Relaxed structures from a DFT study of an adlayer of dmap on Al-terminated θ-CuAl2(001)

They can include metastable forms and reference structures, such as a clean host or a free molecule. Learned potentials proposed many of the starting structures, and made any amorphous part.

A slab (Al64C25Cu24H60N5O5), relaxed in rev-vdW-DF2 with the first 48 atoms held:
183
Lattice="12.0884 0 0 0 12.0884 0 0 0 27.5" pbc="T T F"
Al 3.979 0.957 6
Al 10.023 0.957 6
Al 0.957 2.065 6
Al 7.001 2.065 6
Al 5.088 3.979 6
Al 11.132 3.979 6
Al 2.065 5.088 6
Al 8.11 5.088 6
Al 3.979 7.001 6
Al 10.023 7.001 6
Al 0.957 8.11 6
Al 7.001 8.11 6
Al 5.088 10.023 6
Al 11.132 10.023 6
Al 2.065 11.132 6
Al 8.11 11.132 6
Cu 0 0 7.218
Cu 6.044 0 7.218
Cu 3.022 3.022 7.218
Cu 9.066 3.022 7.218
Cu 0 6.044 7.218
Cu 6.044 6.044 7.218
Cu 3.022 9.066 7.218
Cu 9.066 9.066 7.218
Al 2.065 0.957 8.435
Al 8.11 0.957 8.435
Al 5.088 2.065 8.435
Al 11.132 2.065 8.435
Al 0.957 3.979 8.435
Al 7.001 3.979 8.435
Al 3.979 5.088 8.435
Al 10.023 5.088 8.435
Al 2.065 7.001 8.435
Al 8.11 7.001 8.435
Al 5.088 8.11 8.435
Al 11.132 8.11 8.435
Al 0.957 10.023 8.435
Al 7.001 10.023 8.435
Al 3.979 11.132 8.435
Al 10.023 11.132 8.435
Cu 0 0 9.653
Cu 6.044 0 9.653
Cu 3.022 3.022 9.653
Cu 9.066 3.022 9.653
Cu 0 6.044 9.653
Cu 6.044 6.044 9.653
Cu 3.022 9.066 9.653
Cu 9.066 9.066 9.653
Al 3.975 0.908 10.722
Al 9.979 0.901 10.72
Al 8.096 5.093 10.745
Al 2.145 5.157 10.674
Al 9.964 6.972 10.7
Al 2.093 11.137 10.715
Al 5.147 3.953 10.821
Al 0.906 8.155 10.816
Al 5.093 9.988 10.786
Al 8.093 11.098 10.826
Al 0.96 2.079 10.851
Al 7.017 2.066 10.851
Al 11.15 3.974 10.853
Al 4.059 7.055 10.884
Al 7.004 8.079 10.854
Al 11.101 10.038 10.878
Cu 3.064 2.952 12.112
Cu 9.08 3.058 12.134
Cu 12.031 6.037 12.094
Cu 6.061 6.095 12.226
Cu 3.039 9.014 12.154
Cu 9.02 9.049 12.187
Cu 6.04 12.046 12.152
Cu 12.08 12.087 12.159
Al 2.297 0.715 12.941
Al 8.287 0.84 12.972
Al 5.127 2.021 12.981
Al 11.174 2.11 12.956
Al 1.161 4.152 13.044
Al 3.905 5.091 12.983
Al 9.77 5.351 12.983
Al 2.07 6.886 12.976
Al 11.03 8.028 12.988
Al 6.801 9.839 12.956
Al 1.053 10.084 13.014
Al 7.16 4.158 13.175
Al 10.064 11.07 13.293
Al 4.098 10.891 13.379
Al 4.941 7.971 13.492
Al 7.946 7.22 13.749
O 0.126 3.132 14.217
O 0.018 9.01 14.207
O 6.098 3.008 14.275
O 4.818 7.668 15.229
H 2.645 9.181 15.443
O 8.061 7.631 15.483
N 10.196 10.787 15.523
H 9.984 2.812 15.595
C 0.057 2.963 15.649
H 4.553 4.827 15.645
C 11.994 9.017 15.642
H 8.184 10.205 15.614
N 4.067 10.722 15.632
H 12.056 11.797 15.611
H 8.463 11.977 15.601
H 3.639 0.709 15.732
C 5.761 3.025 15.687
H 9.856 8.728 15.706
H 6.068 10.081 15.685
H 5.832 11.843 15.686
H 10.604 0.727 15.77
H 0.236 1.893 15.836
H 4.854 2.4 15.791
H 11.494 6.921 15.833
H 1.15 7.263 15.828
H 2.221 11.74 15.822
H 2.156 3.446 15.945
H 10.602 4.441 15.931
H 6.288 5.104 15.886
H 7.05 1.343 16.03
C 10.607 9.464 16.044
H 0.665 9.722 16.024
C 8.818 11.016 15.996
C 10.768 3.37 16.132
C 5.455 4.433 16.14
H 1.031 4.824 16.129
C 5.454 10.894 16.091
C 3.265 11.851 16.147
C 11.052 11.855 16.055
H 7.845 2.926 16.165
C 0.177 7.624 16.189
C 3.434 9.466 16.159
C 6.926 2.373 16.435
C 1.161 3.752 16.355
C 4.358 8.274 16.394
H 2.898 6.698 16.67
H 6.64 6.856 16.749
H 8.417 5.188 16.796
C 7.673 7.244 16.788
H 9.645 6.457 17.011
H 5.217 8.637 16.993
H 2.961 9.717 17.128
H 8.791 11.022 17.101
H 10.677 3.203 17.214
H 5.311 4.464 17.23
H 10.566 9.496 17.152
H 5.518 10.909 17.196
H 11.113 11.793 17.16
C 8.63 6.153 17.315
C 3.65 7.232 17.265
H 0.179 7.625 17.291
H 7.162 9.286 17.315
H 3.315 11.873 17.252
H 4.383 6.492 17.611
H 0.778 1.479 17.793
N 1.08 3.573 17.805
C 7.688 8.434 17.753
H 2.493 1.969 17.941
N 6.809 2.396 17.889
H 4.701 2.37 17.99
H 8.716 8.737 17.997
H 8.885 2.168 18.106
H 3.169 7.681 18.15
C 1.45 2.232 18.229
H 1.52 5.577 18.246
H 5.455 0.769 18.264
H 2.95 4.503 18.314
H 7.961 0.658 18.384
C 5.571 1.863 18.427
C 7.952 1.763 18.524
C 1.857 4.569 18.524
H 7.199 8.175 18.702
N 8.632 6.022 18.77
H 10.701 5.67 18.851
H 9.728 4.18 18.984
H 7.154 4.475 18.956
H 6.54 6.153 19.014
H 1.369 2.16 19.323
C 9.765 5.258 19.258
C 7.379 5.505 19.308
H 5.549 2.041 19.514
H 7.939 1.968 19.606
H 1.71 4.439 19.606
H 9.806 5.32 20.358
H 7.431 5.504 20.408

A slab (Al64C25Cu24H60N5O5), relaxed in rev-vdW-DF2 with the first 48 atoms held:
183
Lattice="12.0884 0 0 0 12.0884 0 0 0 27.5" pbc="T T F"
Al 3.979 0.957 6
Al 10.023 0.957 6
Al 0.957 2.065 6
Al 7.001 2.065 6
Al 5.088 3.979 6
Al 11.132 3.979 6
Al 2.065 5.088 6
Al 8.11 5.088 6
Al 3.979 7.001 6
Al 10.023 7.001 6
Al 0.957 8.11 6
Al 7.001 8.11 6
Al 5.088 10.023 6
Al 11.132 10.023 6
Al 2.065 11.132 6
Al 8.11 11.132 6
Cu 0 0 7.218
Cu 6.044 0 7.218
Cu 3.022 3.022 7.218
Cu 9.066 3.022 7.218
Cu 0 6.044 7.218
Cu 6.044 6.044 7.218
Cu 3.022 9.066 7.218
Cu 9.066 9.066 7.218
Al 2.065 0.957 8.435
Al 8.11 0.957 8.435
Al 5.088 2.065 8.435
Al 11.132 2.065 8.435
Al 0.957 3.979 8.435
Al 7.001 3.979 8.435
Al 3.979 5.088 8.435
Al 10.023 5.088 8.435
Al 2.065 7.001 8.435
Al 8.11 7.001 8.435
Al 5.088 8.11 8.435
Al 11.132 8.11 8.435
Al 0.957 10.023 8.435
Al 7.001 10.023 8.435
Al 3.979 11.132 8.435
Al 10.023 11.132 8.435
Cu 0 0 9.653
Cu 6.044 0 9.653
Cu 3.022 3.022 9.653
Cu 9.066 3.022 9.653
Cu 0 6.044 9.653
Cu 6.044 6.044 9.653
Cu 3.022 9.066 9.653
Cu 9.066 9.066 9.653
Al 2.179 5.142 10.661
Al 2.127 11.196 10.652
Al 8.134 11.215 10.707
Al 10.022 1.026 10.84
Al 0.921 2.079 10.77
Al 6.987 2.072 10.823
Al 5.116 3.949 10.797
Al 11.141 3.947 10.777
Al 4.077 7.021 10.848
Al 10.011 6.994 10.777
Al 0.953 8.111 10.842
Al 6.977 8.106 10.8
Al 5.097 9.977 10.777
Al 11.14 9.996 10.823
Al 4.041 1.01 10.851
Al 8.052 5.016 10.892
Cu 3.059 2.933 12.114
Cu 12.081 6.106 12.142
Cu 9.088 9.062 12.141
Cu 5.934 0.022 12.164
Cu 11.956 0.036 12.158
Cu 9.031 3.006 12.23
Cu 6.074 5.966 12.208
Cu 3.055 8.898 12.214
Al 0.974 3.987 12.788
Al 2.042 0.805 12.916
Al 9.966 5.121 12.936
Al 2.277 6.614 12.945
Al 0.93 10.022 12.859
Al 6.946 9.998 12.857
Al 3.804 11.093 12.925
Al 9.72 11.285 12.942
Al 8.148 6.941 12.998
Al 7.832 1.08 13.254
Al 4.231 4.723 13.283
Al 10.829 7.839 13.423
Al 10.894 1.865 13.473
Al 4.879 7.692 13.524
Al 4.85 1.928 13.747
Al 7.017 3.87 13.717
O 0.162 3.115 14.194
O 6.067 9.114 14.245
O 12.07 9.133 14.225
H 1.94 2.409 15.033
H 1.708 8.478 15.122
H 5.122 10.738 15.102
O 4.223 1.787 15.429
C 0.938 2.752 15.364
O 7.538 4.158 15.434
C 0.677 8.748 15.427
C 5.623 9.806 15.432
H 10.705 5.369 15.508
H 0.647 0.627 15.588
N 10.877 1.545 15.627
H 1.627 4.761 15.623
H 0.459 6.603 15.552
N 10.665 7.45 15.582
H 3.213 11.465 15.588
H 10.709 11.542 15.64
H 9.08 6.035 15.729
N 4.749 7.497 15.703
H 6.869 7.494 15.695
H 7.544 10.752 15.734
H 9.193 2.809 15.8
H 8.803 8.342 15.838
H 3.569 9.212 15.808
H 10.139 9.497 15.784
H 9.182 0.329 15.904
H 10.748 3.612 15.9
H 6.117 5.908 15.877
H 2.709 6.985 15.928
H 1.111 10.789 15.922
C 0.218 1.555 15.994
H 3.844 5.626 16.049
C 10.132 6.154 16.017
C 12.084 7.503 15.983
C 10.253 0.317 16.14
H 6.909 1.666 16.05
C 4.58 8.908 16.115
C 10.206 2.72 16.2
C 1.169 3.974 16.245
C 6.041 6.959 16.172
C 9.834 8.518 16.166
C 3.686 6.681 16.318
C 6.787 10.212 16.327
C 0.754 9.886 16.427
C 4.252 0.994 16.595
C 3.252 11.937 16.581
H 5.262 0.565 16.727
C 6.976 3.747 16.669
H 5.884 3.967 16.667
H 0.256 4.369 16.709
H 2.249 0.223 16.821
H 7.257 9.354 16.825
H 11.877 10.1 16.904
C 7.128 2.25 16.957
H 1.881 3.738 17.047
H 0.327 1.548 17.097
H 10.243 6.046 17.114
H 0.091 7.457 17.087
H 6.42 10.897 17.108
H 10.402 0.242 17.236
H 4.651 8.991 17.218
H 1.475 9.636 17.222
H 8.134 1.998 17.31
H 10.196 2.651 17.305
H 6.11 7.061 17.27
H 9.884 8.502 17.272
H 3.5 11.19 17.35
H 3.709 6.797 17.419
H 2.913 2.309 17.567
H 7.666 5.617 17.599
C 3.902 1.892 17.799
H 6.447 1.957 17.757
H 8.709 4.21 17.84
C 7.655 4.527 17.814
H 4.603 2.749 17.867
H 5.145 4.87 18.564
H 5.567 0.094 18.916
N 3.769 1.181 19.073
N 7.076 4.252 19.131
C 5.87 5.023 19.376
H 6.077 6.118 19.454
C 5.043 0.746 19.629
H 2.041 2.231 19.639
H 5.719 1.595 19.879
C 3.032 1.974 20.041
H 8.917 3.821 20.046
C 8.038 4.465 20.198
H 3.55 2.925 20.312
H 5.402 4.699 20.318
H 8.388 5.524 20.258
H 4.86 0.166 20.546
H 2.889 1.395 20.966
H 7.584 4.207 21.167

A slab (Al64C30Cu24H72N6O6), relaxed in rev-vdW-DF2 with the first 48 atoms held:
202
Lattice="12.0884 0 0 0 12.0884 0 0 0 27.5" pbc="T T F"
Al 3.979 0.957 6
Al 10.023 0.957 6
Al 0.957 2.065 6
Al 7.001 2.065 6
Al 5.088 3.979 6
Al 11.132 3.979 6
Al 2.065 5.088 6
Al 8.11 5.088 6
Al 3.979 7.001 6
Al 10.023 7.001 6
Al 0.957 8.11 6
Al 7.001 8.11 6
Al 5.088 10.023 6
Al 11.132 10.023 6
Al 2.065 11.132 6
Al 8.11 11.132 6
Cu 0 0 7.218
Cu 6.044 0 7.218
Cu 3.022 3.022 7.218
Cu 9.066 3.022 7.218
Cu 0 6.044 7.218
Cu 6.044 6.044 7.218
Cu 3.022 9.066 7.218
Cu 9.066 9.066 7.218
Al 2.065 0.957 8.435
Al 8.11 0.957 8.435
Al 5.088 2.065 8.435
Al 11.132 2.065 8.435
Al 0.957 3.979 8.435
Al 7.001 3.979 8.435
Al 3.979 5.088 8.435
Al 10.023 5.088 8.435
Al 2.065 7.001 8.435
Al 8.11 7.001 8.435
Al 5.088 8.11 8.435
Al 11.132 8.11 8.435
Al 0.957 10.023 8.435
Al 7.001 10.023 8.435
Al 3.979 11.132 8.435
Al 10.023 11.132 8.435
Cu 0 0 9.653
Cu 6.044 0 9.653
Cu 3.022 3.022 9.653
Cu 9.066 3.022 9.653
Cu 0 6.044 9.653
Cu 6.044 6.044 9.653
Cu 3.022 9.066 9.653
Cu 9.066 9.066 9.653
Al 6.939 2.133 10.673
Al 2.074 5.079 10.721
Al 3.947 6.944 10.7
Al 9.981 6.987 10.741
Al 5.144 9.943 10.683
Al 2.117 11.164 10.737
Al 3.98 0.925 10.821
Al 9.983 0.958 10.809
Al 0.965 2.111 10.805
Al 11.196 3.981 10.777
Al 8.111 5.117 10.779
Al 7.04 8.029 10.839
Al 11.161 9.968 10.762
Al 8.108 11.145 10.797
Al 5.017 4.03 10.874
Al 0.94 8.082 10.882
Cu 9.16 3.062 12.149
Cu 2.924 9.049 12.105
Cu 6.044 12.062 12.076
Cu 12.04 0.094 12.177
Cu 3.099 2.95 12.183
Cu 5.969 6.005 12.19
Cu 0.029 6.055 12.187
Cu 9.011 8.997 12.214
Al 6.973 3.895 12.923
Al 9.893 5.271 12.886
Al 2.395 6.734 12.934
Al 4.976 8.114 12.943
Al 0.886 10.095 12.924
Al 9.9 11.186 12.87
Al 2.15 0.819 12.957
Al 5.224 2.055 12.999
Al 11.332 2.314 12.999
Al 6.845 9.956 12.952
Al 7.915 1.178 13.075
Al 11.087 8.097 13.088
Al 4.169 10.887 13.085
Al 1.377 4.237 13.218
Al 7.623 7.306 13.496
Al 4.23 4.814 13.719
O 8.885 12.087 14.205
O 8.802 5.967 14.271
O 12.041 9.26 14.348
O 3.146 11.918 14.296
O 0.316 3.219 14.413
H 2.466 8.753 15.151
H 11.269 0.177 15.293
H 9.18 3.484 15.286
H 11.835 5.783 15.346
H 3.307 2.247 15.398
H 7.453 3.782 15.533
O 4.69 4.696 15.465
H 1.406 7.399 15.593
H 5.124 7.377 15.576
N 7.218 7.603 15.602
H 5.71 9.068 15.61
C 9.161 11.963 15.615
C 3.209 0.107 15.718
H 4.882 1.478 15.709
H 1.395 5.238 15.73
C 8.662 5.579 15.653
H 9.188 8.31 15.701
C 0.452 9.294 15.715
H 7.923 9.556 15.742
H 10.368 1.631 15.805
H 10.933 3.561 15.818
C 12.025 3.657 15.753
C 1.677 8.433 15.848
H 9.267 10.883 15.807
C 8.463 4.083 15.862
H 6.531 5.676 15.891
H 0.693 10.356 15.927
C 10.468 0.548 15.953
H 7.689 1.401 15.955
C 3.812 1.466 15.984
C 0.331 5.101 15.983
C 5.877 8.056 15.996
H 5.035 11.121 15.962
H 2.16 0.087 16.072
C 8.204 8.559 16.106
H 9.573 5.921 16.184
C 7.415 6.268 16.183
H 3.167 6.589 16.174
H 3.583 10.106 16.184
H 11.093 7.839 16.262
H 7.098 11.846 16.282
C 7.977 0.435 16.41
C 4.024 11.099 16.41
H 0.357 1.688 16.53
H 10.577 9.516 16.596
H 1.677 2.849 16.713
H 3.159 4.015 16.672
C 4.02 4.708 16.718
C 11.431 8.811 16.658
C 0.584 2.739 16.79
H 8.56 3.842 16.932
H 2.048 8.444 16.881
H 10.742 0.371 17.002
H 0.216 5.365 17.044
H 3.741 1.698 17.055
C 3.483 6.086 17.092
H 5.801 8.046 17.097
H 8.23 8.554 17.214
H 7.454 6.336 17.289
H 5.971 4.677 17.593
H 4.244 6.693 17.599
H 5.144 3.111 17.693
N 8.31 0.687 17.806
C 5.001 4.206 17.8
H 2.621 6.018 17.772
H 10.543 4.191 17.868
H 6.03 10.351 17.875
N 4.169 11.321 17.851
H 7.15 2.421 17.956
N 11.866 8.596 18.037
H 9.413 11.001 18.024
H 2.163 11.915 18.13
H 10.223 2.451 18.176
N 0.215 3.059 18.18
H 11.068 6.652 18.158
H 0.236 10.643 18.23
C 10.885 3.308 18.427
C 5.09 10.364 18.441
H 6.301 0.96 18.535
C 7.29 1.469 18.483
H 4.676 9.33 18.452
H 2.487 10.195 18.515
C 2.901 11.226 18.556
C 8.652 11.582 18.558
C 11.079 7.589 18.73
C 11.908 9.82 18.824
H 7.789 10.912 18.751
H 0.148 1.05 18.926
H 1.758 1.832 18.9
H 10.023 7.907 18.905
H 2.611 3.998 18.974
C 0.69 2.015 19.071
N 4.629 4.574 19.166
H 10.901 10.125 19.177
H 7.622 1.689 19.51
H 10.759 3.532 19.498
H 5.308 10.652 19.481
H 9.075 11.874 19.534
C 3.472 3.838 19.638
H 3.045 11.494 19.615
H 3.672 2.741 19.702
H 6.609 5.001 19.724
H 11.531 7.383 19.713
H 0.456 9.679 19.711
H 0.557 2.324 20.119
C 5.738 4.439 20.093
H 6.051 3.381 20.252
H 3.191 4.187 20.644
H 5.452 4.851 21.073

A slab (Al64C30Cu24H72N6O6), relaxed in rev-vdW-DF2 with the first 48 atoms held:
202
Lattice="12.0884 0 0 0 12.0884 0 0 0 27.5" pbc="T T F"
Al 3.979 0.957 6
Al 10.023 0.957 6
Al 0.957 2.065 6
Al 7.001 2.065 6
Al 5.088 3.979 6
Al 11.132 3.979 6
Al 2.065 5.088 6
Al 8.11 5.088 6
Al 3.979 7.001 6
Al 10.023 7.001 6
Al 0.957 8.11 6
Al 7.001 8.11 6
Al 5.088 10.023 6
Al 11.132 10.023 6
Al 2.065 11.132 6
Al 8.11 11.132 6
Cu 0 0 7.218
Cu 6.044 0 7.218
Cu 3.022 3.022 7.218
Cu 9.066 3.022 7.218
Cu 0 6.044 7.218
Cu 6.044 6.044 7.218
Cu 3.022 9.066 7.218
Cu 9.066 9.066 7.218
Al 2.065 0.957 8.435
Al 8.11 0.957 8.435
Al 5.088 2.065 8.435
Al 11.132 2.065 8.435
Al 0.957 3.979 8.435
Al 7.001 3.979 8.435
Al 3.979 5.088 8.435
Al 10.023 5.088 8.435
Al 2.065 7.001 8.435
Al 8.11 7.001 8.435
Al 5.088 8.11 8.435
Al 11.132 8.11 8.435
Al 0.957 10.023 8.435
Al 7.001 10.023 8.435
Al 3.979 11.132 8.435
Al 10.023 11.132 8.435
Cu 0 0 9.653
Cu 6.044 0 9.653
Cu 3.022 3.022 9.653
Cu 9.066 3.022 9.653
Cu 0 6.044 9.653
Cu 6.044 6.044 9.653
Cu 3.022 9.066 9.653
Cu 9.066 9.066 9.653
Al 3.961 0.91 10.729
Al 9.977 0.933 10.734
Al 2.102 5.125 10.711
Al 6.952 8.142 10.706
Al 2.086 11.139 10.713
Al 7.017 2.024 10.821
Al 11.194 3.925 10.771
Al 5.073 3.96 10.824
Al 8.097 5.093 10.803
Al 3.979 6.975 10.79
Al 9.983 6.985 10.796
Al 11.217 9.988 10.77
Al 8.107 11.144 10.786
Al 0.984 2.051 10.88
Al 1.016 8.105 10.871
Al 5.046 10.05 10.865
Cu 3.023 3.046 12.131
Cu 6 5.979 12.11
Cu 0.022 12.08 12.149
Cu 9.05 2.943 12.205
Cu 12.054 6.074 12.153
Cu 3.111 9.031 12.16
Cu 9.15 9.072 12.153
Cu 6.028 12.035 12.16
Al 6.874 3.885 12.944
Al 9.902 5.147 12.876
Al 6.934 9.87 12.925
Al 9.878 11.31 12.862
Al 2.333 0.752 12.962
Al 5.024 2.032 12.974
Al 11.186 2.095 12.993
Al 2.255 6.788 13.002
Al 11.326 8.289 12.967
Al 1.101 4.126 13.064
Al 7.874 7.193 13.132
Al 5.126 8.013 13.101
Al 1.347 10.261 13.178
Al 7.637 1.278 13.531
Al 4.121 4.956 13.557
Al 4.238 10.962 13.613
O 8.899 6.035 14.237
O 0.169 3.009 14.292
O 0.315 9.163 14.334
O 8.831 12.032 14.264
H 11.303 6.371 15.192
H 9.218 9.564 15.211
H 11.583 11.604 15.162
O 4.488 4.838 15.296
O 4.724 11.032 15.347
H 1.078 5.168 15.532
H 5.181 1.281 15.613
N 7.265 1.577 15.62
H 7.923 3.549 15.634
C 9.251 5.867 15.633
H 7.51 9.844 15.577
H 1.172 11.328 15.643
H 5.687 3.01 15.658
C 12 3.351 15.681
H 11.025 3.865 15.735
H 3.987 7.571 15.734
C 12.032 9.561 15.686
C 8.724 11.643 15.654
H 9.232 2.349 15.794
H 9.399 4.785 15.772
H 10.968 9.326 15.798
C 8.537 10.144 15.848
H 2.776 0.542 15.908
C 0.131 11.046 15.862
C 5.904 1.997 16.021
C 10.536 6.584 15.954
H 10.344 7.662 15.981
H 6.606 11.747 16.02
H 11.107 1.444 16.083
C 8.207 2.596 16.099
H 1.98 3.747 16.123
H 7.795 7.341 16.149
C 7.506 0.257 16.235
C 1.009 4.268 16.166
H 9.653 11.971 16.153
H 0.767 1.497 16.344
H 5.61 7.072 16.261
H 3.141 10.111 16.277
H 7.227 5.667 16.374
C 11.918 2.061 16.5
C 4.076 5.533 16.455
H 2.973 5.565 16.501
C 8.101 6.343 16.514
C 4.54 6.985 16.487
H 1.819 8.876 16.49
C 3.903 10.885 16.495
H 0.52 7.68 16.616
C 0.747 8.761 16.718
C 3.173 0.096 16.835
H 10.913 6.283 16.94
H 8.708 9.874 16.902
H 12.009 11.339 16.898
H 5.836 1.972 17.126
H 8.144 2.693 17.198
H 0.81 4.596 17.197
H 7.596 0.363 17.331
H 3.849 0.824 17.3
H 5.522 9.715 17.252
H 5.67 4.526 17.481
H 4.36 7.426 17.48
H 2.333 11.99 17.518
H 4.104 3.689 17.578
C 4.591 4.694 17.642
C 4.719 10.325 17.694
H 9.734 1.444 17.932
N 11.657 2.316 17.926
N 8.502 6.488 17.91
H 10.598 9.885 17.877
H 9.678 4.726 18.033
N 0.52 9.251 18.085
H 7.305 8.183 18.186
H 1.593 2.825 18.27
H 4.075 9.627 18.275
H 7.263 10.494 18.441
C 10.658 1.437 18.52
C 8.845 5.228 18.55
H 10.758 8.205 18.47
C 11.21 9.221 18.503
H 11.008 0.383 18.615
H 7.988 4.516 18.588
H 2.537 6.067 18.555
N 5.324 11.303 18.613
C 0.776 2.274 18.746
C 7.512 7.227 18.685
H 2.37 8.479 18.717
H 6.545 6.694 18.809
H 1.123 1.231 18.92
N 4.434 5.27 18.974
C 1.32 8.508 19.04
H 0.965 7.458 19.159
C 6.54 10.778 19.217
C 3.042 5.482 19.331
H 3.473 12.083 19.295
H 10.417 1.796 19.534
H 2.488 4.524 19.456
H 11.144 9.592 19.538
H 9.165 5.423 19.585
H 0.575 2.732 19.727
H 6.143 4.308 19.735
H 7.922 7.442 19.686
C 4.413 11.686 19.689
H 6.35 9.883 19.854
H 7.001 11.55 19.854
H 4.617 3.414 20.027
C 5.077 4.43 19.971
H 1.273 8.994 20.027
H 4.882 0.377 20.309
H 2.979 6.037 20.279
H 4.169 10.819 20.348
H 4.992 4.898 20.964

A slab (Al64C30Cu24H72N6O6), relaxed in rev-vdW-DF2 with the first 48 atoms held:
202
Lattice="12.0884 0 0 0 12.0884 0 0 0 27.5" pbc="T T F"
Al 3.979 0.957 6
Al 10.023 0.957 6
Al 0.957 2.065 6
Al 7.001 2.065 6
Al 5.088 3.979 6
Al 11.132 3.979 6
Al 2.065 5.088 6
Al 8.11 5.088 6
Al 3.979 7.001 6
Al 10.023 7.001 6
Al 0.957 8.11 6
Al 7.001 8.11 6
Al 5.088 10.023 6
Al 11.132 10.023 6
Al 2.065 11.132 6
Al 8.11 11.132 6
Cu 0 0 7.218
Cu 6.044 0 7.218
Cu 3.022 3.022 7.218
Cu 9.066 3.022 7.218
Cu 0 6.044 7.218
Cu 6.044 6.044 7.218
Cu 3.022 9.066 7.218
Cu 9.066 9.066 7.218
Al 2.065 0.957 8.435
Al 8.11 0.957 8.435
Al 5.088 2.065 8.435
Al 11.132 2.065 8.435
Al 0.957 3.979 8.435
Al 7.001 3.979 8.435
Al 3.979 5.088 8.435
Al 10.023 5.088 8.435
Al 2.065 7.001 8.435
Al 8.11 7.001 8.435
Al 5.088 8.11 8.435
Al 11.132 8.11 8.435
Al 0.957 10.023 8.435
Al 7.001 10.023 8.435
Al 3.979 11.132 8.435
Al 10.023 11.132 8.435
Cu 0 0 9.653
Cu 6.044 0 9.653
Cu 3.022 3.022 9.653
Cu 9.066 3.022 9.653
Cu 0 6.044 9.653
Cu 6.044 6.044 9.653
Cu 3.022 9.066 9.653
Cu 9.066 9.066 9.653
Al 6.93 2.132 10.656
Al 2.081 5.083 10.724
Al 3.966 6.959 10.725
Al 5.132 9.938 10.704
Al 2.118 11.163 10.736
Al 3.978 0.925 10.813
Al 9.989 0.959 10.813
Al 0.96 2.115 10.795
Al 11.197 3.982 10.774
Al 8.121 5.123 10.769
Al 9.987 6.991 10.751
Al 7.039 8.033 10.848
Al 11.16 9.969 10.767
Al 8.11 11.149 10.799
Al 5.02 4.035 10.866
Al 0.945 8.084 10.882
Cu 9.171 3.05 12.139
Cu 2.943 9.048 12.11
Cu 6.03 12.051 12.073
Cu 12.042 0.1 12.184
Cu 3.096 2.963 12.17
Cu 6.001 6.012 12.18
Cu 0.028 6.05 12.187
Cu 9.027 9.011 12.225
Al 2.153 0.833 12.933
Al 6.98 3.881 12.885
Al 9.886 5.25 12.893
Al 2.393 6.736 12.934
Al 6.841 9.951 12.949
Al 0.882 10.088 12.916
Al 9.903 11.207 12.887
Al 5.218 2.052 12.991
Al 11.353 2.333 13.013
Al 4.973 8.075 13.039
Al 7.896 1.183 13.054
Al 11.098 8.086 13.111
Al 4.171 10.88 13.124
Al 1.398 4.255 13.25
Al 7.664 7.325 13.509
Al 4.255 4.818 13.671
O 8.874 0.045 14.202
O 8.745 5.877 14.268
O 3.14 11.97 14.281
O 12.071 9.247 14.366
O 0.323 3.265 14.457
H 2.556 8.713 15.041
H 11.821 5.854 15.199
H 8.917 3.364 15.303
H 11.214 0.208 15.428
H 3.162 2.336 15.375
O 4.742 4.602 15.397
H 7.195 3.795 15.482
C 8.554 5.482 15.646
H 1.489 7.407 15.596
N 7.503 7.697 15.648
H 8.822 9.307 15.644
C 9.085 12.01 15.621
C 3.099 0.193 15.699
H 4.744 1.598 15.723
H 10.831 3.636 15.728
C 11.926 3.751 15.747
H 9.603 7.729 15.666
C 0.592 9.345 15.689
H 10.287 1.68 15.826
C 8.215 4.015 15.842
H 6.447 5.898 15.835
H 5.439 8.137 15.798
C 1.793 8.446 15.787
H 6.518 9.548 15.814
H 0.89 10.405 15.813
H 9.185 10.932 15.82
H 1.279 5.343 15.931
H 2.026 0.175 15.973
C 10.37 0.603 16.02
H 7.616 1.454 15.974
C 3.668 1.564 15.972
C 0.185 5.21 15.969
H 3.553 6.773 15.955
C 8.765 8.302 16.072
H 4.901 11.211 16.124
H 6.985 11.888 16.133
H 9.492 5.715 16.186
C 7.404 6.327 16.178
C 6.399 8.515 16.169
H 3.432 10.209 16.221
C 7.861 0.453 16.369
C 3.851 11.203 16.475
H 3.113 4.281 16.631
C 4.088 4.813 16.635
H 11.29 7.988 16.601
H 0.224 1.825 16.664
H 10.818 9.704 16.712
H 1.528 3.01 16.838
H 2.23 8.51 16.792
C 11.668 9.008 16.788
C 0.432 2.893 16.87
H 8.255 3.773 16.916
C 3.825 6.29 16.901
H 3.565 1.796 17.041
H 11.937 5.519 16.97
H 10.569 0.464 17.091
H 8.831 8.342 17.177
H 7.42 6.343 17.287
H 4.714 6.778 17.322
H 6.415 8.486 17.274
H 6.002 4.545 17.539
H 3.014 6.432 17.63
H 4.952 3.128 17.731
H 10.269 4.277 17.741
N 8.1 0.576 17.802
C 4.971 4.236 17.762
N 3.862 11.437 17.924
H 1.995 0.333 18.04
H 6.951 2.311 18.017
H 9.185 10.871 17.986
H 0.97 7.131 18.084
N 0.17 9.082 18.133
H 10.049 2.552 18.188
N 12.082 3.298 18.216
H 5.571 10.255 18.199
H 1.909 10.658 18.345
H 6.036 0.818 18.38
C 10.643 3.471 18.387
H 7.459 10.7 18.39
C 8.333 11.384 18.446
C 7.03 1.311 18.462
H 4.041 9.369 18.477
C 2.522 11.572 18.489
C 4.554 10.351 18.599
H 11.44 10.964 18.592
C 0.383 7.78 18.745
H 2.569 4.414 18.895
H 11.514 7.255 18.979
C 11.556 9.967 19.042
H 0.007 1.357 19.13
H 1.57 2.226 19.1
N 4.645 4.742 19.096
C 0.488 2.362 19.211
H 10.548 9.588 19.328
H 10.454 3.775 19.429
H 7.274 1.429 19.53
H 8.571 11.544 19.509
C 3.393 4.202 19.592
H 2.612 11.771 19.569
H 3.449 3.097 19.741
H 6.66 4.914 19.667
H 0.942 7.9 19.686
H 4.626 10.569 19.676
C 5.715 4.495 20.046
H 0.054 10.084 19.967
H 0.288 2.751 20.222
H 5.876 3.41 20.249
H 3.143 4.66 20.562
H 5.48 4.983 21.004
